Relaxed structures from a DFT study of interstitial F at the metastable form of the coincidence interface of IrAl(110) with O-terminated α-quartz SiO2(0001)

They can include metastable forms and reference structures, such as a clean host or a free molecule. Learned potentials proposed many of the starting structures, and made any amorphous part.

A periodic cell (Al63FIr63O72Si30), relaxed in r2SCAN with the first 38 atoms held:
229
Lattice="0 8.4671 0 -14.9678 0 0 -0.5957 -0.9874 24.3808" pbc="T T T"
Al -13.239 5.797 0.033
Ir -11.657 3.868 0.146
Al -4.309 5.951 0.081
Ir -5.744 3.912 0.221
Ir -14.895 3.961 0.208
Ir -8.651 4.042 0.193
Ir -2.749 4.044 0.239
Ir -8.664 8.09 0.151
Ir -14.698 8.233 0.214
Ir -11.919 8.235 0.2
Ir -2.847 8.153 0.22
Ir -5.692 8.268 0.215
Si -12.256 1.557 21.5
Si -9.775 5.786 21.554
Si -14.774 5.717 21.72
Si -7.332 1.705 21.752
Si -2.222 1.683 21.795
Si -4.748 5.97 21.777
O -13.635 0.93 21.986
O -1.036 4.882 22.315
O -11.019 5.281 22.415
O -5.954 1.797 22.627
O -8.52 5.962 22.594
O -3.39 6.124 22.657
O -8.517 1.455 22.835
O -11.308 1.643 22.833
O -3.344 1.231 22.923
O -0.981 1.627 22.895
O -5.862 5.511 22.922
O -13.757 5.891 22.994
Al -14.227 0.885 23.607
Al -2.142 5.131 23.638
Al -4.931 0.855 23.801
Al -7.631 5.021 23.814
Al -10.921 5.033 24.148
Al -10.831 0.613 24.221
Al -1.972 0.691 24.34
Al -7.91 0.736 24.374
Ir -8.787 1.667 2.149
Al -13.251 3.767 2.089
Al -10.249 3.796 2.133
Al -10.276 8.019 2.075
Al -1.282 8.024 2.148
Ir -14.787 1.717 2.197
Ir -11.758 1.676 2.179
Ir -5.788 1.692 2.216
Ir -2.801 1.682 2.193
Al -7.27 3.807 2.174
Al -4.278 3.786 2.197
Al -1.313 3.819 2.229
Ir -14.761 5.91 2.185
Ir -11.776 5.905 2.155
Ir -8.791 5.922 2.179
Ir -5.793 5.919 2.197
Ir -2.784 5.941 2.243
Al -13.29 8.045 2.213
Al -7.268 8.015 2.17
Al -4.289 8.046 2.227
Al -13.283 1.696 4.235
Al -10.298 1.685 4.223
Al -7.289 1.688 4.248
Al -13.291 5.922 4.235
Al -10.281 5.926 4.226
Al -7.301 5.928 4.247
Al -4.295 1.692 4.281
Al -1.312 1.696 4.255
Ir -14.769 3.802 4.302
Ir -11.787 3.809 4.267
Ir -8.79 3.79 4.269
Ir -5.794 3.808 4.306
Ir -2.809 3.81 4.319
Al -4.299 5.932 4.268
Al -1.291 5.933 4.28
Ir -14.787 8.049 4.302
Ir -11.783 8.022 4.272
Ir -8.795 8.044 4.274
Ir -5.799 8.034 4.313
Ir -2.794 8.041 4.328
Ir -11.803 1.673 6.332
Ir -8.807 1.692 6.343
Ir -11.796 5.927 6.349
Ir -8.795 5.911 6.336
Ir -14.789 1.684 6.383
Ir -5.803 1.689 6.38
Ir -2.807 1.698 6.389
Al -13.292 3.811 6.411
Al -10.305 3.805 6.379
Al -7.292 3.805 6.396
Al -4.317 3.808 6.443
Al -1.298 3.807 6.42
Ir -14.784 5.928 6.379
Ir -5.8 5.923 6.38
Ir -2.808 5.918 6.39
Al -13.303 8.034 6.425
Al -10.295 8.037 6.387
Al -7.303 8.044 6.423
Al -4.295 8.046 6.446
Al -1.323 8.047 6.464
Al -10.37 1.695 8.424
Ir -11.774 3.82 8.424
Al -10.27 5.93 8.424
Ir -8.828 8.057 8.434
Al -13.287 1.717 8.472
Al -7.313 1.684 8.486
Al -4.295 1.696 8.533
Ir -14.807 3.825 8.476
Ir -8.773 3.808 8.459
Ir -5.851 3.834 8.511
Ir -2.809 3.812 8.483
Al -13.331 5.907 8.541
Al -7.333 5.96 8.492
Al -4.297 5.95 8.524
Al -1.318 5.951 8.539
Ir -14.782 8.034 8.512
Ir -11.812 8.025 8.474
Ir -5.809 8.059 8.48
Ir -2.83 8.058 8.507
Al -1.343 1.685 8.558
Ir -8.968 1.622 10.422
Ir -11.723 5.801 10.446
Ir -14.756 1.65 10.48
Ir -5.785 1.691 10.504
Ir -11.827 1.802 10.475
Ir -5.873 5.986 10.493
Ir -8.838 6.063 10.5
Ir -14.828 5.951 10.627
Ir -2.791 6.035 10.579
Ir -2.907 1.597 10.677
Al -10.149 3.835 10.73
Al -4.276 3.911 10.665
Ir -13.241 -0.426 10.8
Ir -7.416 3.771 10.85
Al -7.346 -0.328 10.855
Ir -1.275 3.762 10.879
Al -13.4 3.755 11.149
Al -10.59 7.987 11.142
Al -1.235 -0.369 11.328
Al -4.412 7.851 11.312
Al -4.586 1.606 12.637
Al -7.075 5.694 12.587
Al -12.952 6.04 12.557
F -7.694 0.074 12.712
Al -9.119 1.137 12.783
Al -1.94 5.218 12.797
Al -1.126 2.211 12.859
O -10.39 -0.117 12.999
O -13.152 4.235 12.969
O -4.826 -0.127 13.14
O -1.109 0.279 13.108
O -7.5 4.065 13.104
O -2.258 3.692 13.745
O -9.197 2.275 14.04
O -14.788 2.45 13.993
O -1.982 6.466 14
O -6.66 6.572 13.998
O -12.215 6.673 13.967
O -4.525 2.48 14.093
Si -13.753 3.587 14.39
Si -8.318 3.555 14.425
Si -11.162 7.798 14.368
Si -5.774 7.83 14.422
Si -1.323 7.837 14.491
Si -3.499 3.47 14.806
O -6.629 0.616 14.992
O -9.229 4.772 14.975
O -11.911 0.565 15.067
O -14.49 4.859 15.076
O -4.253 4.841 15.168
O -9.979 7.261 15.338
O -2.215 0.384 15.387
O -12.586 3.057 15.388
O -15.006 7.412 15.415
O -7.242 3.148 15.563
O -4.798 7.384 15.627
O -2.807 2.864 16.128
Si -9.47 5.922 16.087
Si -12.046 1.733 16.164
Si -6.852 1.704 16.169
Si -14.535 6.044 16.173
Si -4.45 5.972 16.306
Si -2.178 1.454 16.595
O -10.6 1.991 16.844
O -13.084 6.272 16.831
O -8.099 6.233 16.886
O -5.484 1.912 16.994
O -8.051 1.202 17.131
O -0.678 1.711 17.091
O -10.593 5.436 17.139
O -3.072 6.194 17.084
O -13.078 1.272 17.331
O -5.592 5.54 17.362
O -0.574 5.579 17.365
O -3.118 0.941 17.801
Si -9.476 1.418 17.861
Si -11.993 5.715 17.887
Si -7.061 5.704 18.001
Si -14.46 1.439 18.144
Si -4.589 1.441 18.241
Si -1.972 5.747 18.151
O -9.907 -0.013 18.474
O -12.462 4.318 18.544
O -7.516 4.27 18.583
O -5.309 0.194 18.932
O -2.459 4.397 18.909
O -14.822 0.111 18.999
O -9.324 2.461 19.086
O -11.84 6.811 19.058
O -14.385 2.678 19.175
O -4.456 2.674 19.275
O -7.031 6.734 19.258
O -1.869 6.899 19.267
Si -10.835 -0.561 19.682
Si -8.462 3.649 19.734
Si -13.334 3.752 19.777
Si -6.241 -0.546 19.995
Si -0.93 -0.511 20.028
Si -3.508 3.773 19.961
O -11.637 0.676 20.305
O -9.434 4.764 20.346
O -14.142 4.97 20.447
O -1.925 0.616 20.647
O -4.491 4.881 20.621
O -7.262 0.478 20.698
O -12.416 3.051 20.895
O -7.535 3.082 20.94
O -9.978 7.236 20.866
O -2.66 3.066 21.148
O -5.242 7.353 21.145
O -15.181 7.204 21.25

A periodic cell (Al63FIr63O72Si30), relaxed in r2SCAN with the first 38 atoms held:
229
Lattice="0 8.4671 0 -14.9678 0 0 -0.5957 -0.9874 24.3808" pbc="T T T"
Al -13.239 5.797 0.033
Ir -11.657 3.868 0.146
Al -4.309 5.951 0.081
Ir -5.744 3.912 0.221
Ir -14.895 3.961 0.208
Ir -8.651 4.042 0.193
Ir -2.749 4.044 0.239
Ir -8.664 8.09 0.151
Ir -14.698 8.233 0.214
Ir -11.919 8.235 0.2
Ir -2.847 8.153 0.22
Ir -5.692 8.268 0.215
Si -12.256 1.557 21.5
Si -9.775 5.786 21.554
Si -14.774 5.717 21.72
Si -7.332 1.705 21.752
Si -2.222 1.683 21.795
Si -4.748 5.97 21.777
O -13.635 0.93 21.986
O -1.036 4.882 22.315
O -11.019 5.281 22.415
O -5.954 1.797 22.627
O -8.52 5.962 22.594
O -3.39 6.124 22.657
O -8.517 1.455 22.835
O -11.308 1.643 22.833
O -3.344 1.231 22.923
O -0.981 1.627 22.895
O -5.862 5.511 22.922
O -13.757 5.891 22.994
Al -14.227 0.885 23.607
Al -2.142 5.131 23.638
Al -4.931 0.855 23.801
Al -7.631 5.021 23.814
Al -10.921 5.033 24.148
Al -10.831 0.613 24.221
Al -1.972 0.691 24.34
Al -7.91 0.736 24.374
Al -13.25 3.763 2.091
Al -10.249 3.79 2.135
Al -10.276 8.014 2.074
Al -1.28 8.019 2.147
Ir -14.784 1.712 2.199
Ir -11.757 1.671 2.18
Ir -8.786 1.661 2.151
Ir -5.789 1.687 2.216
Ir -2.799 1.677 2.192
Al -7.271 3.8 2.176
Al -4.279 3.78 2.197
Al -1.311 3.813 2.229
Ir -14.759 5.906 2.185
Ir -11.775 5.9 2.156
Ir -8.791 5.916 2.18
Ir -5.793 5.913 2.197
Ir -2.782 5.936 2.242
Al -13.29 8.041 2.212
Al -7.268 8.008 2.167
Al -4.287 8.04 2.225
Al -13.276 1.689 4.241
Al -10.298 1.679 4.224
Al -7.288 1.681 4.248
Al -13.29 5.914 4.235
Al -10.28 5.915 4.228
Al -7.301 5.916 4.246
Al -4.293 1.684 4.277
Al -1.311 1.688 4.253
Ir -14.765 3.794 4.305
Ir -11.784 3.801 4.273
Ir -8.79 3.78 4.274
Ir -5.796 3.798 4.308
Ir -2.807 3.801 4.316
Al -4.298 5.922 4.265
Al -1.287 5.925 4.279
Ir -14.784 8.042 4.303
Ir -11.782 8.015 4.272
Ir -8.794 8.035 4.274
Ir -5.797 8.025 4.308
Ir -2.791 8.033 4.324
Ir -11.791 1.665 6.344
Ir -8.807 1.682 6.346
Ir -11.796 5.916 6.35
Ir -8.794 5.894 6.338
Ir -14.787 1.675 6.381
Ir -5.799 1.675 6.377
Ir -2.805 1.687 6.386
Al -13.282 3.801 6.424
Al -10.304 3.791 6.398
Al -7.3 3.791 6.416
Al -4.317 3.794 6.439
Al -1.295 3.797 6.416
Ir -14.78 5.918 6.381
Ir -5.8 5.908 6.379
Ir -2.805 5.905 6.384
Al -13.299 8.025 6.429
Al -10.299 8.027 6.374
Al -7.3 8.029 6.41
Al -4.285 8.034 6.429
Al -1.32 8.035 6.461
Al -10.277 5.915 8.408
Ir -8.825 8.035 8.412
Al -13.294 1.707 8.454
Al -10.325 1.689 8.467
Al -7.311 1.673 8.469
Al -4.303 1.677 8.544
Ir -14.809 3.819 8.482
Ir -11.769 3.807 8.451
Ir -8.782 3.796 8.506
Ir -5.844 3.805 8.518
Ir -2.809 3.797 8.474
Al -13.323 5.901 8.545
Al -7.326 5.933 8.494
Al -4.295 5.93 8.509
Al -1.324 5.942 8.533
Ir -14.779 8.024 8.514
Ir -11.797 8.021 8.469
Ir -5.799 8.039 8.461
Ir -2.832 8.044 8.499
Al -1.342 1.671 8.552
Ir -11.84 1.736 10.438
Ir -11.698 5.817 10.443
Ir -14.754 1.64 10.475
Ir -8.896 1.572 10.483
Ir -5.82 1.661 10.521
Ir -5.849 5.947 10.485
Ir -8.86 6.036 10.504
Al -7.33 -0.394 10.636
Ir -14.855 5.941 10.618
Ir -2.81 6.018 10.572
Ir -2.91 1.575 10.666
Al -4.266 3.871 10.665
Ir -13.232 8.006 10.791
Ir -1.292 3.744 10.875
Al -10.162 3.814 10.943
Ir -7.393 3.765 10.882
Al -13.421 3.767 11.105
Al -10.492 8.002 11.202
Al -1.232 -0.373 11.326
Al -4.425 7.842 11.31
Al -7.274 5.773 12.523
Al -12.944 6.046 12.548
Al -4.58 1.605 12.625
F -10.565 3.297 12.675
Al -9.681 1.691 12.787
Al -1.933 5.218 12.788
Al -1.113 2.212 12.861
O -13.185 4.251 12.944
O -10.47 0.072 13.031
O -4.821 -0.126 13.123
O -1.122 0.287 13.108
O -7.486 4.128 13.142
O -2.23 3.7 13.753
O -6.918 6.843 13.813
O -12.192 6.702 13.941
O -14.771 2.442 13.99
O -1.991 6.469 13.987
O -4.489 2.48 14.075
O -8.941 2.172 14.242
Si -5.853 -0.574 14.361
Si -13.748 3.593 14.377
Si -11.163 7.837 14.382
Si -8.213 3.573 14.5
Si -1.335 7.839 14.487
Si -3.479 3.468 14.802
O -6.599 0.734 14.926
O -9.195 4.752 15.02
O -11.924 0.557 15.141
O -14.485 4.862 15.069
O -4.251 4.829 15.167
O -9.959 7.256 15.293
O -2.232 0.371 15.397
O -12.576 3.064 15.375
O -15.011 7.415 15.398
O -7.103 3.265 15.639
O -4.95 7.314 15.56
O -2.799 2.86 16.128
Si -9.467 5.934 16.085
Si -12.048 1.761 16.199
Si -6.82 1.758 16.161
Si -14.557 6.046 16.164
Si -4.494 5.962 16.29
Si -2.173 1.45 16.598
O -13.119 6.277 16.847
O -10.599 2.027 16.864
O -8.105 6.258 16.899
O -5.449 1.867 16.998
O -8.039 1.251 17.103
O -0.668 1.707 17.077
O -10.612 5.468 17.122
O -3.123 6.256 17.067
O -0.63 5.584 17.326
O -13.074 1.315 17.371
O -5.603 5.52 17.374
O -3.09 0.944 17.825
Si -9.459 1.433 17.852
Si -12.006 5.729 17.886
Si -7.072 5.705 18.009
Si -2.02 5.77 18.123
Si -14.472 1.456 18.158
Si -4.572 1.421 18.258
O -9.895 -0.004 18.458
O -12.462 4.326 18.544
O -7.532 4.273 18.587
O -5.285 0.166 18.94
O -2.511 4.415 18.873
O -14.833 0.124 19.007
O -9.311 2.447 19.102
O -11.84 6.829 19.051
O -14.411 2.701 19.184
O -4.465 2.655 19.294
O -7.031 6.73 19.27
O -1.878 6.903 19.254
Si -10.823 -0.551 19.672
Si -8.464 3.647 19.744
Si -13.337 3.758 19.777
Si -6.237 -0.55 20.001
Si -0.941 -0.513 20.027
Si -3.518 3.771 19.957
O -11.623 0.68 20.309
O -9.443 4.755 20.352
O -14.134 4.983 20.447
O -4.497 4.877 20.626
O -7.256 0.486 20.69
O -1.938 0.607 20.653
O -12.421 3.049 20.89
O -9.969 7.232 20.852
O -7.531 3.089 20.95
O -2.645 3.066 21.131
O -15.191 7.201 21.247
O -5.245 7.355 21.158

A periodic cell (Al63FIr63O72Si30), relaxed in r2SCAN with the first 38 atoms held:
229
Lattice="0 8.4671 0 -14.9678 0 0 -0.5957 -0.9874 24.3808" pbc="T T T"
Al -13.239 5.797 0.033
Ir -11.657 3.868 0.146
Al -4.309 5.951 0.081
Ir -5.744 3.912 0.221
Ir -14.895 3.961 0.208
Ir -8.651 4.042 0.193
Ir -2.749 4.044 0.239
Ir -8.664 8.09 0.151
Ir -14.698 8.233 0.214
Ir -11.919 8.235 0.2
Ir -2.847 8.153 0.22
Ir -5.692 8.268 0.215
Si -12.256 1.557 21.5
Si -9.775 5.786 21.554
Si -14.774 5.717 21.72
Si -7.332 1.705 21.752
Si -2.222 1.683 21.795
Si -4.748 5.97 21.777
O -13.635 0.93 21.986
O -1.036 4.882 22.315
O -11.019 5.281 22.415
O -5.954 1.797 22.627
O -8.52 5.962 22.594
O -3.39 6.124 22.657
O -8.517 1.455 22.835
O -11.308 1.643 22.833
O -3.344 1.231 22.923
O -0.981 1.627 22.895
O -5.862 5.511 22.922
O -13.757 5.891 22.994
Al -14.227 0.885 23.607
Al -2.142 5.131 23.638
Al -4.931 0.855 23.801
Al -7.631 5.021 23.814
Al -10.921 5.033 24.148
Al -10.831 0.613 24.221
Al -1.972 0.691 24.34
Al -7.91 0.736 24.374
Al -13.244 3.773 2.091
Al -10.24 3.801 2.133
Ir -11.766 5.911 2.15
Al -10.27 8.025 2.075
Al -1.271 8.032 2.148
Ir -14.774 1.724 2.199
Ir -11.747 1.68 2.181
Ir -8.778 1.671 2.151
Ir -5.778 1.698 2.215
Ir -2.788 1.688 2.194
Al -7.262 3.812 2.175
Al -4.269 3.792 2.197
Al -1.304 3.825 2.23
Ir -14.751 5.915 2.182
Ir -8.78 5.927 2.177
Ir -5.784 5.924 2.195
Ir -2.771 5.948 2.239
Al -7.26 8.021 2.168
Al -13.282 8.054 2.213
Al -4.279 8.053 2.225
Al -13.263 1.704 4.246
Al -10.284 1.694 4.229
Al -13.274 5.93 4.226
Al -10.266 5.932 4.22
Al -7.285 5.935 4.245
Al -7.273 1.699 4.25
Al -4.275 1.705 4.278
Al -1.292 1.707 4.26
Ir -14.752 3.811 4.305
Ir -11.769 3.815 4.265
Ir -8.773 3.797 4.27
Ir -5.776 3.818 4.305
Ir -2.789 3.822 4.319
Al -4.28 5.941 4.261
Al -1.273 5.943 4.276
Ir -11.766 8.03 4.273
Ir -5.781 8.045 4.307
Ir -14.767 8.059 4.302
Ir -8.781 8.052 4.272
Ir -2.773 8.053 4.323
Ir -11.772 1.689 6.346
Ir -8.784 1.705 6.349
Ir -11.776 5.93 6.339
Ir -8.779 5.92 6.328
Ir -14.764 1.696 6.39
Ir -5.772 1.706 6.373
Ir -2.782 1.72 6.388
Al -13.268 3.814 6.412
Al -10.282 3.808 6.384
Al -7.258 3.816 6.403
Al -1.28 3.818 6.439
Ir -14.755 5.943 6.369
Ir -5.77 5.937 6.372
Ir -2.781 5.934 6.386
Al -13.274 8.054 6.432
Al -10.286 8.054 6.382
Al -7.282 8.061 6.407
Al -4.26 8.066 6.426
Al -4.284 3.823 6.451
Al -1.29 8.069 6.463
Ir -11.743 3.815 8.434
Al -10.269 5.946 8.414
Al -7.31 5.97 8.444
Ir -8.804 8.068 8.417
Ir -5.769 8.083 8.449
Al -13.25 1.727 8.501
Al -10.31 1.701 8.499
Al -7.28 1.705 8.473
Ir -14.766 3.829 8.48
Ir -8.75 3.828 8.461
Ir -5.811 3.837 8.525
Ir -2.788 3.831 8.512
Al -13.286 5.923 8.506
Al -4.257 5.964 8.519
Al -1.264 5.966 8.486
Ir -14.738 8.064 8.527
Ir -11.775 8.055 8.472
Ir -2.801 8.1 8.485
Al -4.272 1.723 8.553
Al -1.314 1.713 8.577
Ir -11.732 5.822 10.441
Ir -5.874 6.004 10.424
Ir -8.847 1.604 10.486
Ir -14.729 1.698 10.512
Ir -5.779 1.704 10.533
Ir -14.761 5.941 10.546
Ir -8.816 6.071 10.47
Ir -2.688 6.118 10.495
Al -7.29 -0.346 10.642
Ir -11.743 1.78 10.587
Ir -2.894 1.642 10.69
Al -10.141 3.866 10.66
Ir -13.266 -0.409 10.871
Ir -7.346 3.788 10.859
Ir -1.247 3.848 10.906
Al -4.264 3.974 10.854
Al -13.311 3.758 11.181
Al -10.515 7.911 11.189
Al -4.404 7.877 11.232
Al -1.198 -0.338 11.329
Al -7.282 5.746 12.488
Al -10.103 1.65 12.597
F -4.124 4.557 12.622
Al -12.86 6.069 12.583
Al -4.569 1.569 12.669
Al -1.136 2.226 12.909
Al -2.326 5.051 12.86
O -10.405 -0.076 13.03
O -13.149 4.289 12.988
O -4.835 -0.18 13.087
O -1.175 0.253 13.12
O -7.578 4.103 13.083
O -6.906 6.762 13.8
O -14.701 2.397 13.938
O -9.557 2.525 13.946
O -2.203 3.525 13.89
O -2.141 6.411 13.937
O -12.155 6.659 14.028
O -4.49 2.306 14.201
Si -5.85 7.823 14.332
Si -13.745 3.582 14.383
Si -8.464 3.616 14.368
Si -11.147 7.831 14.411
Si -1.431 7.752 14.455
O -6.662 0.631 14.904
Si -3.494 3.322 14.911
O -11.936 0.611 15.043
O -9.227 4.91 14.964
O -14.534 4.79 15.105
O -4.236 4.7 15.284
O -15.088 7.323 15.337
O -2.294 0.278 15.408
O -12.569 3.09 15.394
O -9.978 7.369 15.425
O -7.423 3.078 15.483
O -4.94 7.232 15.519
Si -6.922 1.68 16.108
Si -9.484 5.998 16.123
Si -12.057 1.758 16.169
Si -14.594 6.004 16.158
O -2.818 2.758 16.253
Si -4.497 5.91 16.314
Si -2.233 1.31 16.648
O -13.155 6.273 16.837
O -5.559 1.92 16.95
O -10.611 1.992 16.852
O -8.117 6.273 16.939
O -8.082 1.145 17.102
O -0.73 1.531 17.142
O -10.632 5.475 17.132
O -3.144 6.258 17.1
O -13.096 1.284 17.323
O -0.649 5.566 17.342
O -5.627 5.512 17.395
O -3.23 0.817 17.815
Si -9.49 1.388 17.853
Si -12.04 5.727 17.878
Si -7.091 5.691 18.036
Si -2.029 5.774 18.145
Si -14.465 1.403 18.164
Si -4.676 1.43 18.208
O -9.938 -0.04 18.458
O -12.484 4.318 18.53
O -7.567 4.244 18.56
O -5.451 0.218 18.903
O -2.517 4.43 18.905
O -14.748 0.092 19.071
O -9.325 2.415 19.093
O -14.417 2.687 19.145
O -11.888 6.814 19.06
O -4.482 2.668 19.232
O -7.05 6.676 19.327
O -1.857 6.923 19.255
Si -10.86 -0.574 19.676
Si -8.484 3.623 19.732
Si -13.357 3.748 19.762
Si -3.545 3.761 19.948
Si -6.276 -0.565 20.017
Si -0.916 -0.511 20.045
O -11.634 0.674 20.31
O -9.445 4.737 20.361
O -14.152 4.973 20.44
O -1.912 0.624 20.644
O -4.523 4.858 20.636
O -7.294 0.439 20.747
O -9.987 7.221 20.847
O -12.437 3.043 20.877
O -7.526 3.068 20.921
O -2.682 3.051 21.125
O -5.216 7.357 21.126
O -15.2 7.203 21.281

A periodic cell (Al63FIr63O72Si30), relaxed in r2SCAN with the first 38 atoms held:
229
Lattice="0 8.4671 0 -14.9678 0 0 -0.5957 -0.9874 24.3808" pbc="T T T"
Al -13.239 5.797 0.033
Ir -11.657 3.868 0.146
Al -4.309 5.951 0.081
Ir -5.744 3.912 0.221
Ir -14.895 3.961 0.208
Ir -8.651 4.042 0.193
Ir -2.749 4.044 0.239
Ir -8.664 8.09 0.151
Ir -14.698 8.233 0.214
Ir -11.919 8.235 0.2
Ir -2.847 8.153 0.22
Ir -5.692 8.268 0.215
Si -12.256 1.557 21.5
Si -9.775 5.786 21.554
Si -14.774 5.717 21.72
Si -7.332 1.705 21.752
Si -2.222 1.683 21.795
Si -4.748 5.97 21.777
O -13.635 0.93 21.986
O -1.036 4.882 22.315
O -11.019 5.281 22.415
O -5.954 1.797 22.627
O -8.52 5.962 22.594
O -3.39 6.124 22.657
O -8.517 1.455 22.835
O -11.308 1.643 22.833
O -3.344 1.231 22.923
O -0.981 1.627 22.895
O -5.862 5.511 22.922
O -13.757 5.891 22.994
Al -14.227 0.885 23.607
Al -2.142 5.131 23.638
Al -4.931 0.855 23.801
Al -7.631 5.021 23.814
Al -10.921 5.033 24.148
Al -10.831 0.613 24.221
Al -1.972 0.691 24.34
Al -7.91 0.736 24.374
Al -13.246 3.766 2.091
Al -10.247 3.794 2.134
Al -10.275 8.018 2.076
Al -1.276 8.023 2.148
Ir -14.78 1.715 2.201
Ir -11.754 1.674 2.184
Ir -8.784 1.665 2.151
Ir -5.785 1.69 2.215
Ir -2.794 1.68 2.193
Al -7.269 3.804 2.174
Al -4.274 3.783 2.195
Al -1.307 3.816 2.229
Ir -14.754 5.909 2.187
Ir -11.772 5.904 2.157
Ir -8.789 5.92 2.18
Ir -5.79 5.917 2.196
Ir -2.777 5.94 2.24
Al -13.286 8.044 2.215
Al -7.266 8.013 2.168
Al -4.284 8.044 2.225
Al -13.272 1.693 4.246
Al -10.293 1.683 4.227
Al -7.283 1.686 4.247
Al -13.283 5.92 4.239
Al -10.276 5.923 4.23
Al -7.298 5.924 4.245
Al -4.288 1.689 4.278
Al -1.303 1.693 4.256
Ir -14.759 3.799 4.306
Ir -11.78 3.808 4.276
Ir -8.786 3.787 4.271
Ir -5.787 3.805 4.302
Ir -2.8 3.806 4.316
Al -4.291 5.928 4.261
Al -1.281 5.93 4.278
Ir -14.777 8.047 4.307
Ir -11.777 8.019 4.279
Ir -8.791 8.041 4.275
Ir -5.792 8.03 4.307
Ir -2.784 8.038 4.324
Ir -11.783 1.673 6.347
Ir -8.797 1.69 6.346
Ir -8.791 5.908 6.339
Ir -14.778 1.681 6.389
Ir -5.792 1.682 6.376
Ir -2.797 1.694 6.387
Al -13.282 3.804 6.42
Al -10.294 3.799 6.391
Al -7.279 3.799 6.39
Al -4.308 3.8 6.436
Al -1.287 3.803 6.418
Ir -14.772 5.926 6.382
Ir -11.791 5.924 6.366
Ir -5.789 5.917 6.372
Ir -2.797 5.912 6.382
Al -13.287 8.036 6.439
Al -10.296 8.037 6.387
Al -7.296 8.04 6.41
Al -4.276 8.043 6.427
Al -1.311 8.044 6.464
Ir -11.759 3.805 8.442
Al -10.278 5.939 8.432
Ir -8.814 8.054 8.424
Al -13.278 1.722 8.482
Al -10.309 1.696 8.482
Al -7.313 1.683 8.487
Al -4.295 1.688 8.542
Ir -14.798 3.824 8.483
Ir -8.752 3.812 8.463
Ir -5.839 3.812 8.513
Ir -2.802 3.805 8.475
Al -13.307 5.916 8.538
Al -4.285 5.939 8.508
Al -7.304 5.951 8.476
Al -1.321 5.95 8.525
Ir -14.768 8.038 8.52
Ir -11.792 8.063 8.502
Ir -5.79 8.051 8.457
Ir -2.824 8.054 8.498
Al -1.336 1.683 8.56
Ir -14.751 1.639 10.49
Ir -8.921 1.588 10.527
Ir -11.803 1.717 10.491
Ir -5.807 1.665 10.524
Ir -11.73 5.781 10.463
Ir -8.803 6.049 10.486
Ir -5.837 5.958 10.48
Al -7.311 -0.37 10.639
Ir -14.85 5.939 10.576
Ir -2.801 6.029 10.573
Ir -2.912 1.58 10.675
Al -10.103 3.847 10.658
Al -4.259 3.882 10.663
Ir -13.276 7.994 10.833
Ir -7.367 3.768 10.877
Ir -1.285 3.752 10.881
Al -13.453 3.775 11.128
Al -10.471 7.892 11.211
Al -1.245 -0.374 11.329
Al -4.419 7.846 11.325
Al -7.258 5.784 12.516
Al -4.592 1.613 12.635
Al -12.915 6.047 12.581
Al -9.935 1.598 12.783
F -11.553 2.236 12.764
Al -1.965 5.211 12.794
Al -1.139 2.212 12.866
O -10.393 -0.138 13.042
O -13.243 4.276 12.953
O -4.825 -0.12 13.139
O -1.127 0.281 13.108
O -7.489 4.136 13.113
O -2.269 3.697 13.752
O -6.911 6.832 13.821
O -14.804 2.443 13.999
O -1.992 6.466 13.99
O -12.199 6.64 14.019
O -9.181 2.332 14.114
O -4.533 2.49 14.087
Si -5.867 -0.567 14.368
Si -13.777 3.591 14.388
Si -8.299 3.613 14.435
Si -11.166 7.787 14.416
Si -1.337 7.837 14.49
Si -3.514 3.475 14.807
O -6.653 0.734 14.905
O -9.208 4.845 14.967
O -11.926 0.566 15.083
O -14.52 4.85 15.093
O -4.275 4.846 15.166
O -2.238 0.375 15.39
O -12.612 3.068 15.394
O -9.997 7.297 15.416
O -15.015 7.414 15.408
O -7.226 3.231 15.587
O -4.973 7.336 15.584
Si -6.876 1.757 16.142
O -2.828 2.864 16.129
Si -9.472 5.944 16.118
Si -12.074 1.744 16.17
Si -14.559 6.044 16.177
Si -4.503 5.976 16.297
Si -2.202 1.453 16.596
O -13.111 6.262 16.848
O -10.634 2.006 16.861
O -8.1 6.247 16.919
O -5.507 1.9 16.982
O -8.078 1.23 17.088
O -0.706 1.714 17.097
O -10.601 5.421 17.148
O -3.121 6.26 17.058
O -13.108 1.275 17.331
O -5.599 5.518 17.388
O -0.627 5.603 17.353
O -3.146 0.938 17.798
Si -9.491 1.423 17.848
Si -12.005 5.708 17.89
Si -7.068 5.693 18.026
Si -14.486 1.438 18.147
Si -2.029 5.774 18.129
Si -4.619 1.436 18.235
O -9.908 -0.013 18.465
O -12.473 4.31 18.545
O -7.529 4.256 18.586
O -5.334 0.182 18.919
O -2.524 4.415 18.868
O -14.847 0.104 18.992
O -9.328 2.447 19.09
O -11.842 6.81 19.056
O -14.401 2.673 19.185
O -4.485 2.663 19.277
O -7.032 6.71 19.293
O -1.907 6.902 19.268
Si -10.835 -0.561 19.676
Si -8.474 3.639 19.738
Si -13.344 3.745 19.779
Si -3.53 3.767 19.95
Si -6.244 -0.553 20.004
Si -0.951 -0.52 20.025
O -11.635 0.674 20.307
O -9.442 4.756 20.35
O -14.144 4.968 20.449
O -4.504 4.871 20.629
O -7.263 0.474 20.704
O -1.936 0.609 20.654
O -12.42 3.049 20.895
O -7.539 3.081 20.943
O -9.975 7.233 20.858
O -2.656 3.059 21.121
O -5.231 7.358 21.147
O -15.189 7.199 21.241
